Relaxed structures: Si0.125Ge0.875/Si0.875Sn0.125 on Si0.375Ge0.625(001)

Each layer is strained to the substrate's lattice, and an alloy is one quasirandom cell.

A superlattice of the two layers (Ge41Si50Sn5), relaxed in r2SCAN:
96
Lattice="7.8743 0 0 0 7.8743 0 0 0 33.6704" pbc="T T T"
Ge 7.864 3.928 0.627
Si 0.012 0.011 0.666
Ge 3.944 4.067 0.711
Ge 3.916 7.755 0.752
Ge 1.949 3.956 2.094
Ge 5.923 3.961 2.112
Si 1.924 7.861 2.08
Ge 5.946 7.856 2.101
Ge 1.996 1.941 3.491
Ge 5.874 1.968 3.523
Ge 1.923 5.938 3.515
Ge 5.944 5.911 3.557
Ge 0.005 1.967 4.925
Si 3.928 1.963 4.925
Ge 3.925 5.914 4.923
Ge 0.007 5.911 5.008
Ge 3.934 0.029 6.342
Ge 3.93 3.91 6.338
Ge 0.001 0.026 6.397
Ge 0.005 3.914 6.392
Ge 1.982 0.016 7.805
Ge 5.891 0.016 7.803
Ge 1.978 3.922 7.81
Ge 5.895 3.922 7.809
Ge 1.971 5.909 9.222
Ge 5.905 5.914 9.23
Ge 1.997 1.965 9.261
Ge 5.878 1.961 9.268
Ge 0.007 1.938 10.68
Si 3.932 1.963 10.658
Ge 0.007 5.935 10.68
Ge 3.933 5.909 10.658
Si 0.03 0.005 12.102
Ge 3.908 0.032 12.07
Ge 0.003 3.93 12.089
Ge 3.936 3.903 12.052
Si 1.955 0.011 13.478
Ge 5.923 0.013 13.462
Ge 1.983 3.92 13.508
Ge 5.893 3.918 13.5
Ge 1.99 1.929 14.934
Ge 5.887 1.951 14.945
Ge 1.985 5.938 14.88
Ge 5.89 5.916 14.881
Ge 3.945 5.919 16.347
Ge 7.867 5.911 16.286
Si 3.941 1.947 16.351
Ge 0 1.952 16.37
Si 3.947 0.021 17.737
Si 3.951 3.908 17.692
Si 7.865 3.971 17.682
Si 7.871 7.828 17.717
Si 1.959 3.958 18.983
Si 1.957 7.84 19.046
Si 5.923 3.946 19.054
Si 5.925 7.852 19.077
Si 1.851 1.992 20.261
Si 6.029 1.966 20.37
Si 1.988 5.864 20.401
Si 5.894 5.894 20.453
Si 0.03 5.876 21.742
Si 0.06 1.987 21.758
Sn 3.886 1.983 21.763
Si 3.913 5.866 21.819
Si 0.143 7.853 23.037
Si 0.036 3.949 23.144
Si 3.786 7.763 23.189
Si 3.92 4.019 23.295
Sn 5.945 0.065 24.497
Si 5.956 3.886 24.503
Si 1.933 3.972 24.608
Si 1.917 7.829 24.6
Si 1.856 1.968 25.888
Si 6.035 2.099 25.984
Si 1.941 5.898 26.034
Sn 5.907 5.801 26.15
Si 0.035 2.003 27.399
Sn 3.919 1.998 27.407
Si 0.14 5.895 27.519
Si 3.781 5.887 27.543
Si 0.027 0.009 28.769
Si 0.055 3.947 28.82
Si 3.909 7.792 28.905
Si 3.885 4.029 28.967
Si 5.948 7.839 30.145
Si 5.954 3.981 30.176
Si 1.924 7.873 30.202
Si 1.919 3.949 30.27
Si 6.024 1.959 31.437
Si 1.847 1.955 31.516
Si 1.929 5.928 31.597
Si 5.944 5.925 31.577
Si 7.856 1.932 32.923
Sn 3.954 1.96 32.917
Si 3.937 5.926 32.897
Si 7.871 5.945 32.971
